Relaxed structures from a DFT study of interstitial Si at the Si core of the Frank partial of vacancy type in SiC (P63mc)

They can include metastable forms and reference structures, such as a clean host or a free molecule. Learned potentials proposed many of the starting structures, and made any amorphous part.

The defect in the dipole's cell (C360Si361, charge -1, net moment 1 μB), relaxed in r2SCAN:
721
Lattice="15.9459 -19.0004 0.0069 16.0182 19.0004 0.1043 0 0 12.3107" pbc="T T T"
Si 21.268 -10.882 0.047
C 15.939 -9.073 0.033
Si 14.18 -8.366 0.027
Si 19.476 -8.432 0.048
C 14.195 -6.489 0.048
C 21.256 -8.995 0.054
Si 24.804 -8.041 0.072
C 19.483 -6.545 0.064
C 24.808 -6.173 0.073
Si 15.981 -5.93 0.061
Si 21.239 -5.861 0.069
C 16.024 -4.061 0.089
C 21.252 -3.998 0.08
C 10.706 -3.709 0.063
Si 17.787 -3.436 0.09
Si 12.544 -3.337 0.092
Si 22.995 -3.313 0.076
C 17.844 -1.565 0.12
C 23.159 -1.426 0.077
Si 16.111 -0.935 0.134
Si 21.351 -0.901 0.094
C 21.267 0.922 0.101
Si 24.481 1.255 0.134
Si 19.533 1.546 0.117
C 8.984 2.865 0.117
C 14.281 3.41 0.144
C 19.482 3.422 0.112
Si 10.727 3.746 0.145
Si 21.246 3.982 0.11
Si 16.021 4.057 0.128
C 10.687 5.604 0.111
Si 7.12 5.748 0.068
C 16.005 5.93 0.109
C 21.273 5.853 0.099
Si 12.456 6.373 0.111
Si 17.767 6.571 0.101
C 7.13 7.655 0.067
C 12.47 8.25 0.095
C 17.769 8.464 0.088
Si 10.662 8.677 0.09
Si 15.994 9.076 0.089
C 10.667 10.554 0.077
C 12.678 -1.512 0.166
Si 10.971 -0.869 0.221
C 16.1 0.93 0.151
Si 14.371 1.55 0.181
C 11.032 0.919 0.278
Si 9.215 1.024 0.391
Si 6.361 0.229 1.229
C 8 -3.32 1.412
Si 4.468 -2.307 1.432
C 4.507 -0.357 1.36
C 16.795 -16.753 1.494
C 18.625 -14.199 1.531
C 13.245 -14.034 1.525
Si 15.039 -13.487 1.53
C 9.735 -11.094 1.533
Si 13.291 -10.821 1.547
C 7.949 -8.383 1.512
Si 11.515 -8.148 1.546
C 6.169 -5.674 1.486
Si 7.973 -5.226 1.47
C 2.644 -2.905 1.464
Si 0.807 0.322 1.457
C 6.353 2.286 1.485
Si 2.673 2.878 1.485
Si 20.411 -13.516 1.554
C 15.049 -11.568 1.552
C 20.406 -11.586 1.578
Si 18.612 -10.994 1.567
C 18.601 -9.095 1.582
C 13.269 -8.929 1.56
C 23.928 -8.748 1.607
Si 16.832 -8.455 1.578
Si 22.122 -8.303 1.598
C 16.845 -6.567 1.598
C 22.121 -6.436 1.607
C 11.519 -6.266 1.56
Si 18.612 -5.933 1.605
Si 13.338 -5.833 1.589
Si 23.872 -5.708 1.611
C 18.645 -4.062 1.623
C 13.392 -3.985 1.627
C 23.847 -3.892 1.616
Si 15.174 -3.419 1.632
Si 20.398 -3.396 1.622
Si 9.817 -3.012 1.606
Si 25.496 -2.963 1.614
C 29.123 -2.939 1.606
C 20.486 -1.538 1.635
Si 24.234 -1.075 1.618
Si 18.724 -0.934 1.646
C 30.916 -0.31 1.59
C 25.359 0.443 1.606
Si 27.229 0.524 1.607
Si 22.258 1.479 1.649
C 27.386 2.528 1.617
Si 29.198 3.028 1.614
Si 8.036 3.309 1.631
C 22.104 3.35 1.638
Si 23.888 3.798 1.623
Si 18.634 4.053 1.649
C 8.03 5.218 1.618
C 23.937 5.653 1.625
C 18.635 5.932 1.638
Si 25.759 6.005 1.629
Si 9.777 6.096 1.643
Si 15.122 6.536 1.644
Si 20.412 6.509 1.631
C 9.798 7.977 1.628
Si 7.985 8.375 1.609
C 15.124 8.422 1.63
C 20.417 8.394 1.622
Si 23.997 8.726 1.624
Si 13.331 8.939 1.63
Si 18.657 9.077 1.623
C 13.323 10.838 1.616
C 18.648 10.975 1.612
Si 11.515 11.298 1.611
Si 22.207 11.416 1.61
Si 16.866 11.63 1.612
C 11.503 13.215 1.606
C 16.855 13.55 1.6
Si 13.228 14.085 1.605
Si 18.649 14.171 1.59
Si 14.986 16.751 1.589
C 15.252 -1.556 1.667
Si 13.532 -0.916 1.701
C 13.547 0.925 1.728
C 18.684 0.929 1.659
Si 16.948 1.562 1.677
C 11.67 3.321 1.694
C 16.884 3.439 1.663
Si 13.4 3.99 1.679
C 13.367 5.84 1.652
C 9.944 -1.18 1.79
Si 11.814 1.507 1.791
C 8.759 -0.071 2.041
C 7.284 -0.563 2.614
Si 7.184 -2.513 2.907
Si 3.581 0.305 2.931
C 14.056 -16.693 3.045
Si 15.884 -16.099 3.04
C 8.834 -5.951 3.027
Si 5.319 -4.949 3.018
C 5.353 -3.005 2.98
C 1.746 -0.326 2.976
C 3.597 2.238 3.013
Si 5.409 2.909 3.034
C 15.923 -14.172 3.065
Si 17.719 -13.554 3.074
Si 12.388 -13.296 3.067
C 17.723 -11.635 3.1
C 12.391 -11.381 3.083
Si 15.947 -10.968 3.095
Si 21.268 -10.882 3.125
Si 10.641 -10.57 3.075
C 15.938 -9.073 3.112
C 21.256 -8.995 3.132
C 10.603 -8.677 3.08
Si 14.18 -8.367 3.106
Si 19.476 -8.432 3.126
Si 24.804 -8.042 3.148
Si 8.85 -7.85 3.051
C 14.195 -6.489 3.126
C 19.483 -6.545 3.143
C 24.808 -6.173 3.149
Si 15.981 -5.93 3.139
Si 21.239 -5.861 3.147
Si 10.661 -5.573 3.098
C 10.706 -3.709 3.141
Si 28.173 -2.333 3.149
C 28.096 -0.273 3.15
Si 29.986 0.35 3.137
Si 24.483 1.256 3.068
C 5.388 4.873 3.085
Si 7.12 5.748 3.145
C 7.13 7.655 3.145
C 10.667 10.553 3.146
C 21.308 10.849 3.15
Si 19.544 11.585 3.148
C 14.164 13.485 3.139
C 19.536 13.505 3.132
Si 15.942 14.183 3.135
C 15.925 16.11 3.121
Si 17.745 16.748 3.104
Si 26.53 -5.266 3.151
C 16.024 -4.061 3.165
C 21.252 -3.998 3.159
Si 17.787 -3.436 3.163
Si 12.544 -3.337 3.17
Si 22.995 -3.313 3.157
C 26.495 -3.332 3.157
C 17.842 -1.565 3.172
C 12.678 -1.512 3.244
C 23.161 -1.425 3.167
Si 16.11 -0.934 3.197
Si 21.352 -0.901 3.177
C 16.098 0.93 3.213
C 21.268 0.923 3.197
Si 19.531 1.547 3.195
C 8.984 2.865 3.195
C 24.716 3.104 3.16
Si 26.549 3.326 3.157
C 14.281 3.41 3.218
C 19.481 3.423 3.186
Si 10.727 3.746 3.223
Si 21.245 3.984 3.167
Si 16.02 4.057 3.199
C 26.611 5.255 3.166
C 10.687 5.604 3.189
C 16.005 5.93 3.183
C 21.272 5.854 3.164
Si 23.072 6.336 3.157
Si 12.456 6.373 3.188
Si 17.767 6.571 3.173
C 12.47 8.249 3.172
C 23.076 8.211 3.16
C 17.769 8.464 3.163
Si 10.662 8.676 3.163
Si 21.322 8.958 3.158
Si 15.994 9.076 3.165
C 15.982 10.977 3.153
Si 14.183 11.546 3.151
Si 10.971 -0.869 3.299
Si 14.37 1.55 3.25
C 11.032 0.919 3.356
Si 9.215 1.024 3.469
Si 6.36 0.229 4.307
C 4.504 -0.357 4.436
Si 7.973 -5.226 4.548
C 8 -3.32 4.49
C 2.641 -2.904 4.54
Si 4.466 -2.307 4.509
Si 0.825 0.322 4.526
C 16.801 -16.752 4.57
C 18.626 -14.197 4.609
C 13.241 -14.037 4.603
Si 15.037 -13.488 4.608
Si 20.412 -13.515 4.632
C 15.047 -11.569 4.63
C 9.735 -11.098 4.611
Si 18.612 -10.993 4.645
Si 13.289 -10.824 4.626
C 13.268 -8.931 4.639
C 7.948 -8.387 4.59
Si 11.515 -8.149 4.625
C 11.519 -6.267 4.638
C 6.169 -5.675 4.564
C 30.96 -0.31 4.648
C 6.353 2.286 4.562
Si 2.676 2.88 4.562
C 20.407 -11.584 4.657
C 18.602 -9.094 4.66
C 23.929 -8.748 4.685
Si 16.832 -8.456 4.656
Si 22.122 -8.302 4.675
C 16.843 -6.568 4.676
C 22.121 -6.437 4.685
Si 18.61 -5.936 4.683
Si 13.338 -5.833 4.667
Si 23.872 -5.713 4.687
C 18.637 -4.066 4.701
C 13.392 -3.984 4.704
C 23.844 -3.901 4.696
Si 15.175 -3.418 4.708
Si 20.386 -3.403 4.696
Si 9.817 -3.012 4.684
Si 25.5 -2.992 4.713
C 29.145 -2.948 4.673
C 15.26 -1.554 4.741
C 20.424 -1.547 4.68
Si 24.211 -1.104 4.73
Si 18.685 -0.932 4.705
C 25.269 0.454 4.705
Si 27.212 0.535 4.692
C 18.643 0.932 4.72
Si 16.923 1.565 4.744
C 27.376 2.521 4.694
Si 29.197 3.024 4.691
Si 8.037 3.309 4.709
C 16.876 3.442 4.737
C 22.072 3.39 4.715
Si 23.867 3.822 4.677
Si 18.625 4.06 4.719
C 8.031 5.219 4.696
C 23.928 5.666 4.692
C 13.369 5.84 4.729
C 18.634 5.936 4.712
Si 25.755 6.001 4.705
Si 9.777 6.097 4.72
Si 15.124 6.534 4.721
Si 20.411 6.511 4.701
C 9.799 7.979 4.706
Si 7.985 8.376 4.686
C 15.128 8.418 4.707
C 20.417 8.395 4.697
Si 23.995 8.721 4.701
Si 13.336 8.933 4.708
Si 18.657 9.077 4.699
C 13.332 10.827 4.692
C 18.647 10.975 4.689
Si 11.525 11.279 4.677
Si 22.206 11.414 4.687
Si 16.864 11.63 4.689
C 11.524 13.176 4.658
C 16.851 13.552 4.677
Si 13.235 14.075 4.674
Si 18.647 14.171 4.668
Si 15.002 16.75 4.659
Si 13.536 -0.915 4.777
C 13.55 0.926 4.803
Si 22.125 1.532 4.768
C 11.67 3.321 4.771
Si 13.401 3.989 4.755
C 9.944 -1.179 4.869
Si 11.816 1.507 4.867
C 8.76 -0.071 5.119
C 7.284 -0.563 5.691
Si 7.184 -2.513 5.984
Si 3.581 0.306 6.011
Si 24.239 1.364 6.001
C 14.068 -16.687 6.12
Si 15.893 -16.093 6.117
C 15.925 -14.169 6.142
Si 12.38 -13.304 6.145
Si 8.849 -7.852 6.128
C 8.834 -5.952 6.105
Si 5.318 -4.949 6.096
C 5.352 -3.005 6.057
C 1.746 -0.325 6.057
C 3.598 2.239 6.091
Si 5.41 2.91 6.111
Si 17.721 -13.552 6.151
C 17.723 -11.634 6.178
C 12.386 -11.387 6.161
Si 15.946 -10.969 6.173
Si 21.27 -10.878 6.204
Si 10.637 -10.574 6.153
C 15.938 -9.074 6.189
C 21.258 -8.988 6.212
C 10.602 -8.68 6.158
Si 14.179 -8.367 6.183
Si 19.477 -8.431 6.205
Si 24.803 -8.042 6.228
C 14.194 -6.489 6.204
C 19.483 -6.546 6.222
C 24.813 -6.172 6.226
Si 15.98 -5.929 6.217
Si 21.239 -5.861 6.225
Si 10.661 -5.573 6.176
Si 26.557 -5.326 6.202
C 16.022 -4.06 6.243
C 21.247 -4.002 6.24
C 10.707 -3.709 6.219
Si 17.784 -3.435 6.242
C 26.56 -3.445 6.18
Si 12.545 -3.337 6.247
Si 22.983 -3.311 6.225
Si 28.203 -2.357 6.215
C 22.994 -1.458 6.17
Si 21.235 -0.907 6.212
C 28.227 -0.254 6.167
Si 30.053 0.355 6.182
C 24.681 3.131 6.211
Si 26.526 3.306 6.225
Si 21.219 4.01 6.248
C 5.389 4.874 6.163
C 26.602 5.237 6.247
Si 7.121 5.749 6.223
C 21.263 5.867 6.245
Si 23.07 6.328 6.24
C 7.131 7.656 6.223
C 12.471 8.249 6.25
C 23.076 8.205 6.24
C 17.77 8.464 6.241
Si 10.663 8.678 6.242
Si 21.322 8.955 6.237
Si 15.995 9.075 6.243
C 10.67 10.557 6.225
C 21.308 10.847 6.227
C 15.982 10.977 6.231
Si 14.183 11.543 6.229
Si 19.543 11.585 6.225
C 14.16 13.484 6.219
C 19.535 13.505 6.21
Si 15.94 14.183 6.214
C 15.924 16.112 6.202
Si 17.745 16.749 6.184
C 17.843 -1.562 6.257
C 12.681 -1.511 6.321
Si 16.109 -0.932 6.279
C 16.093 0.933 6.293
C 21.151 0.929 6.254
Si 14.366 1.551 6.33
Si 19.451 1.563 6.261
C 8.985 2.865 6.272
C 14.279 3.411 6.297
C 19.458 3.435 6.263
Si 10.728 3.746 6.3
Si 16.018 4.058 6.278
C 10.688 5.604 6.266
C 16.005 5.93 6.261
Si 12.457 6.373 6.266
Si 17.767 6.572 6.252
Si 10.973 -0.869 6.376
C 11.034 0.919 6.433
Si 9.216 1.024 6.546
Si 6.36 0.229 7.384
C 4.505 -0.357 7.515
C 16.803 -16.75 7.649
C 6.169 -5.676 7.641
Si 7.973 -5.227 7.625
C 8 -3.32 7.567
C 2.641 -2.904 7.619
Si 4.466 -2.307 7.587
Si 0.822 0.323 7.612
C 6.353 2.286 7.64
Si 2.677 2.881 7.64
C 18.627 -14.197 7.686
C 13.238 -14.042 7.68
Si 15.038 -13.489 7.685
Si 20.413 -13.514 7.709
C 15.045 -11.571 7.707
C 20.407 -11.584 7.733
C 9.729 -11.106 7.688
Si 18.612 -10.993 7.722
Si 13.287 -10.826 7.703
C 18.601 -9.094 7.737
C 13.268 -8.932 7.716
Si 16.832 -8.456 7.733
C 7.948 -8.388 7.667
Si 11.515 -8.149 7.701
C 11.519 -6.266 7.715
Si 13.338 -5.833 7.744
Si 25.796 -0.852 7.654
C 30.948 -0.305 7.744
Si 18.647 14.171 7.746
Si 15.001 16.753 7.744
C 23.931 -8.748 7.763
Si 22.132 -8.288 7.753
C 16.842 -6.568 7.753
C 22.143 -6.41 7.762
Si 18.608 -5.935 7.76
Si 23.903 -5.662 7.765
C 18.634 -4.063 7.779
C 13.392 -3.983 7.782
C 23.915 -3.798 7.77
Si 15.175 -3.417 7.787
Si 20.383 -3.402 7.777
Si 9.817 -3.012 7.761
Si 25.686 -3.05 7.764
C 29.14 -2.947 7.762
C 15.261 -1.553 7.822
C 20.433 -1.54 7.791
Si 18.683 -0.928 7.802
Si 23.637 -0.847 7.779
Si 27.498 0.529 7.77
C 18.631 0.936 7.815
C 23.667 0.952 7.783
Si 21.945 1.545 7.8
Si 16.912 1.566 7.832
C 27.362 2.502 7.773
Si 29.206 3.025 7.769
Si 8.037 3.309 7.787
C 11.67 3.322 7.85
C 16.871 3.443 7.819
C 22.037 3.385 7.793
Si 23.851 3.778 7.781
Si 13.401 3.99 7.834
Si 18.619 4.063 7.806
C 8.031 5.22 7.774
C 23.919 5.636 7.781
C 13.369 5.84 7.808
C 18.632 5.939 7.794
Si 25.745 5.989 7.785
Si 9.778 6.097 7.798
Si 15.125 6.534 7.8
Si 20.409 6.515 7.787
C 9.8 7.98 7.784
Si 7.986 8.376 7.764
C 15.128 8.419 7.786
C 20.416 8.397 7.778
Si 23.994 8.72 7.78
Si 13.335 8.934 7.786
Si 18.657 9.077 7.779
C 13.33 10.83 7.772
C 18.646 10.976 7.767
Si 11.523 11.282 7.768
Si 22.206 11.413 7.765
Si 16.864 11.63 7.767
C 11.514 13.186 7.762
C 16.85 13.552 7.755
Si 13.232 14.073 7.76
C 9.946 -1.179 7.946
Si 13.537 -0.914 7.857
C 13.55 0.927 7.884
Si 11.816 1.507 7.946
C 8.761 -0.071 8.196
C 7.285 -0.563 8.769
C 5.352 -3.004 9.135
Si 7.184 -2.513 9.062
C 1.746 -0.325 9.14
Si 3.581 0.306 9.091
C 14.068 -16.688 9.201
Si 15.893 -16.093 9.195
C 15.925 -14.169 9.22
Si 17.721 -13.552 9.229
Si 12.381 -13.303 9.223
C 12.386 -11.387 9.238
Si 10.637 -10.573 9.228
C 10.602 -8.68 9.234
Si 8.849 -7.852 9.205
C 8.834 -5.951 9.182
Si 5.318 -4.949 9.173
C 3.598 2.239 9.169
Si 5.41 2.91 9.189
C 5.389 4.874 9.24
C 17.723 -11.634 9.254
Si 15.946 -10.969 9.25
Si 21.27 -10.878 9.279
C 15.938 -9.074 9.266
C 21.259 -8.988 9.283
Si 14.179 -8.367 9.26
Si 19.477 -8.431 9.28
Si 24.804 -8.04 9.302
C 14.194 -6.489 9.281
C 19.483 -6.545 9.295
C 24.813 -6.169 9.305
Si 15.98 -5.929 9.294
Si 21.239 -5.861 9.301
Si 10.661 -5.573 9.253
Si 26.555 -5.315 9.331
C 16.022 -4.06 9.322
C 21.249 -4.002 9.309
C 10.707 -3.709 9.296
Si 17.784 -3.435 9.322
Si 12.545 -3.337 9.326
Si 22.986 -3.313 9.319
Si 28.205 -2.351 9.31
C 17.843 -1.562 9.347
Si 30.051 0.354 9.319
C 24.683 3.137 9.347
Si 26.527 3.309 9.327
C 19.461 3.434 9.347
Si 21.222 4.008 9.343
C 26.603 5.239 9.32
C 10.688 5.604 9.344
Si 7.121 5.749 9.301
C 16.005 5.931 9.342
C 21.264 5.866 9.33
Si 23.07 6.329 9.323
Si 12.457 6.373 9.344
Si 17.767 6.572 9.334
C 7.131 7.656 9.3
C 12.471 8.25 9.328
C 23.076 8.206 9.318
C 17.77 8.465 9.321
Si 10.663 8.678 9.322
Si 21.322 8.955 9.317
Si 15.995 9.075 9.322
C 10.669 10.557 9.31
C 21.308 10.847 9.306
C 15.981 10.978 9.309
Si 14.182 11.544 9.31
Si 19.543 11.585 9.304
C 14.16 13.484 9.302
C 19.535 13.505 9.287
Si 15.94 14.184 9.294
C 15.924 16.113 9.283
Si 17.745 16.749 9.264
C 26.556 -3.424 9.351
C 12.682 -1.511 9.4
C 23.002 -1.46 9.386
Si 16.109 -0.932 9.364
Si 21.241 -0.907 9.367
C 28.225 -0.258 9.354
C 16.093 0.932 9.383
C 21.161 0.929 9.354
Si 14.366 1.551 9.413
Si 19.458 1.562 9.363
C 8.985 2.865 9.35
C 14.279 3.411 9.377
Si 10.728 3.746 9.379
Si 16.018 4.058 9.361
Si 10.973 -0.869 9.455
C 11.034 0.919 9.512
Si 24.247 1.37 9.548
Si 9.216 1.024 9.624
Si 6.36 0.229 10.463
C 8 -3.32 10.644
C 4.504 -0.357 10.594
C 16.801 -16.752 10.728
C 7.948 -8.387 10.745
C 6.169 -5.675 10.718
Si 7.973 -5.226 10.702
C 2.641 -2.904 10.698
Si 4.466 -2.307 10.665
Si 0.825 0.322 10.699
C 6.353 2.286 10.718
Si 2.676 2.88 10.718
C 18.627 -14.197 10.763
C 13.241 -14.037 10.757
Si 15.038 -13.488 10.763
Si 20.412 -13.514 10.786
C 15.047 -11.569 10.784
C 20.407 -11.584 10.81
C 9.735 -11.096 10.766
Si 18.612 -10.993 10.799
Si 13.289 -10.823 10.78
C 18.602 -9.094 10.814
C 13.268 -8.93 10.792
C 23.929 -8.747 10.84
Si 16.832 -8.456 10.81
Si 22.122 -8.302 10.831
Si 11.515 -8.149 10.778
C 16.844 -6.568 10.83
C 22.122 -6.436 10.839
C 11.519 -6.266 10.792
Si 18.61 -5.936 10.837
Si 13.338 -5.833 10.821
Si 23.872 -5.713 10.845
C 23.846 -3.9 10.847
Si 9.817 -3.012 10.839
Si 25.499 -2.986 10.828
C 29.145 -2.946 10.85
Si 24.21 -1.101 10.826
C 30.96 -0.31 10.841
C 25.285 0.447 10.818
Si 27.215 0.534 10.834
Si 22.148 1.527 10.844
C 27.378 2.521 10.85
Si 29.198 3.025 10.847
Si 7.986 8.376 10.842
C 18.647 10.976 10.845
Si 22.206 11.414 10.843
Si 16.864 11.63 10.846
C 16.851 13.552 10.834
Si 13.235 14.077 10.845
Si 18.647 14.171 10.824
Si 15.002 16.75 10.829
C 18.638 -4.066 10.856
C 13.392 -3.984 10.86
Si 15.176 -3.418 10.866
Si 20.387 -3.403 10.858
C 15.26 -1.554 10.904
C 20.428 -1.547 10.899
Si 13.537 -0.915 10.936
Si 18.688 -0.932 10.897
C 18.646 0.931 10.906
Si 16.925 1.565 10.919
Si 8.037 3.309 10.864
C 11.67 3.321 10.928
C 16.877 3.442 10.901
C 22.077 3.386 10.873
Si 23.87 3.826 10.886
Si 13.401 3.99 10.914
Si 18.627 4.059 10.891
C 8.03 5.219 10.851
C 23.929 5.669 10.87
C 13.368 5.84 10.886
C 18.634 5.936 10.875
Si 25.756 6.002 10.865
Si 9.777 6.097 10.876
Si 15.124 6.534 10.879
Si 20.412 6.511 10.872
C 9.799 7.979 10.862
C 15.127 8.419 10.864
C 20.417 8.395 10.859
Si 23.995 8.721 10.858
Si 13.335 8.935 10.864
Si 18.657 9.077 10.858
C 13.331 10.829 10.851
Si 11.523 11.283 10.855
C 11.522 13.183 10.861
C 9.944 -1.179 11.023
C 13.551 0.926 10.965
Si 11.816 1.507 11.025
C 8.76 -0.071 11.273
C 7.285 -0.563 11.846
Si 7.185 -2.513 12.139
C 5.353 -3.005 12.212
C 1.747 -0.326 12.221
Si 3.581 0.305 12.17
C 3.597 2.239 12.247
C 14.057 -16.693 12.276
Si 15.885 -16.098 12.272
C 15.923 -14.171 12.297
Si 17.719 -13.554 12.306
Si 12.389 -13.295 12.301
C 17.723 -11.635 12.332
C 12.391 -11.38 12.316
Si 15.947 -10.968 12.328
Si 10.641 -10.57 12.307
C 10.603 -8.677 12.312
Si 8.85 -7.85 12.283
C 8.834 -5.951 12.259
Si 10.661 -5.573 12.33
Si 5.319 -4.949 12.251
Si 5.409 2.909 12.267
C 5.388 4.873 12.318
Si 17.745 16.748 12.343
Si 26.529 -5.264 12.385
C 26.496 -3.33 12.38
Si 28.174 -2.332 12.377
C 28.099 -0.273 12.371
Si 29.987 0.35 12.365
C 24.72 3.105 12.394
Si 26.55 3.327 12.393
C 26.613 5.256 12.4
Si 23.072 6.337 12.405
C 23.076 8.212 12.398
Si 21.322 8.958 12.395
C 21.308 10.849 12.384
C 15.981 10.978 12.387
Si 14.183 11.547 12.388
Si 19.544 11.585 12.381
C 14.163 13.486 12.382
C 19.536 13.505 12.365
Si 15.942 14.183 12.374
C 15.925 16.111 12.365
